Relaxed structures from a DFT study of the aqueous cleavage of the Si-Ge bond of SiH2(GeH3)-GeH3 (a cluster model of SiGe) by HF with acetic acid; 3 further explicit waters, its parts already together

They can include metastable forms and fragments. Learned potentials proposed many of the starting structures.

The reactants' complex (2 C, 1 F, 2 Ge, 19 H, 5 O and 1 Si atoms, singlet), relaxed in B3LYP-D4 in a continuum of water:
30
pbc="F F F"
Ge -0.399 1.755 2.154
Si -1.889 0.576 0.706
Ge -2.809 -1.328 1.821
F 2.794 -0.81 -0.315
C 0.481 3.028 -1.937
C 1.039 1.643 -1.813
O 0.762 0.743 -2.615
O 1.819 1.474 -0.769
O 1.158 -1.997 1.441
O 1.452 -1.714 -2.118
O -0.359 -2.811 -0.66
H 0.094 3.074 1.525
H 0.833 0.892 2.494
H -1.114 2.097 3.48
H -1.175 0.154 -0.525
H -2.997 1.483 0.3
H -1.703 -2.189 2.46
H -3.758 -0.865 2.947
H -3.616 -2.217 0.852
H -0.38 -3.78 -0.689
H 1.259 3.777 -1.736
H -0.301 3.15 -1.168
H 0.039 3.179 -2.928
H 0.081 -2.577 0.199
H 0.787 -1.333 2.041
H 1.808 -1.506 0.882
H 2.114 -1.431 -1.351
H 1.108 -0.806 -2.408
H 2.189 0.532 -0.639
H 0.685 -2.194 -1.632

The products' complex (2 C, 1 F, 2 Ge, 19 H, 5 O and 1 Si atoms, singlet), relaxed in B3LYP-D4 in a continuum of water:
30
pbc="F F F"
Ge 2.346 -0.322 1.656
Si 0.276 0.79 2.076
Ge -1.467 -2.893 1.101
F -0.393 -0.015 3.365
C 0.875 -1.984 -2.295
C 0.29 -0.627 -2.039
O 0.936 0.419 -2.119
O -0.986 -0.653 -1.712
O -2.269 1.605 -1.525
O -1.087 3.705 -0.249
O 1.139 2.16 0.003
H 2.593 -1.428 2.707
H 3.517 0.68 1.735
H 2.366 -0.974 0.263
H -0.758 0.657 1.035
H 0.407 2.17 2.59
H -1.715 -3.687 -0.193
H -2.421 -1.689 1.16
H -1.719 -3.805 2.316
H -1.39 0.273 -1.596
H 0.313 -2.482 -3.1
H 0.765 -2.598 -1.388
H 1.934 -1.903 -2.566
H -1.884 2.376 -1.03
H -3.117 1.42 -1.092
H -0.011 -2.403 1.129
H -0.223 3.251 -0.097
H -1.451 3.857 0.636
H 2.041 2.513 0.027
H 1.093 1.588 -0.798

An intermediate (2 C, 1 F, 2 Ge, 19 H, 5 O and 1 Si atoms, singlet), relaxed in B3LYP-D4 in a continuum of water:
30
pbc="F F F"
Ge -1.202 0.493 1.34
Si 0.908 1.428 1.98
Ge 0.075 3.777 1.496
F 1.618 -0.266 2.309
C -2.253 -3.599 -1.057
C -1.037 -2.728 -1.08
O -0.083 -3.12 -0.264
O -0.954 -1.72 -1.79
O 0.789 2.28 -1.961
O 2.039 -1.542 0.106
O 1.15 -0.26 -1.926
H -1.566 0.902 -0.106
H -2.324 1.077 2.237
H -1.325 -1.047 1.423
H 1.986 1.626 0.974
H 1.161 1.764 3.406
H -1.211 4.319 2.21
H -0.291 4.038 -0.016
H 1.104 4.933 1.756
H 0.272 -0.785 -1.9
H -2.803 -3.39 -0.123
H -1.966 -4.66 -1.043
H -2.901 -3.38 -1.914
H 0.264 2.523 -2.74
H 0.37 2.753 -1.217
H 0.971 0.746 -1.861
H 1.944 -1.089 0.991
H 2.91 -1.968 0.091
H 1.649 -0.607 -1.113
H 0.705 -2.498 -0.207

An intermediate (2 C, 1 F, 2 Ge, 19 H, 5 O and 1 Si atoms, singlet), relaxed in B3LYP-D4 in a continuum of water:
30
pbc="F F F"
Ge -0.474 1.436 2.642
Si -1.789 0.582 0.84
Ge -0.3 -2.555 1.802
F -2.174 1.91 -0.079
C 0.617 3.414 -1.321
C 0.861 1.937 -1.317
O 0.523 1.2 -2.247
O 1.48 1.506 -0.237
O 2.093 -1.107 0.027
O -1.242 -2.632 -1.842
O 0.931 -1.345 -2.256
H -0.204 2.943 2.434
H 0.878 0.71 2.753
H -1.225 1.266 3.98
H -3.112 0.045 1.229
H -1.082 -0.287 -0.119
H -0.782 -3.413 3.06
H -1.35 -3.245 0.791
H -1.295 -1.32 2.12
H 1.677 0.524 -0.221
H 1.577 3.922 -1.513
H 0.26 3.741 -0.334
H -0.099 3.682 -2.105
H 3.015 -1.347 0.217
H 1.47 -1.417 -1.398
H 1.524 -1.6 0.692
H -1.26 -3.485 -2.305
H -1.291 -2.857 -0.888
H 0.721 -0.347 -2.299
H 0.052 -1.863 -2.105
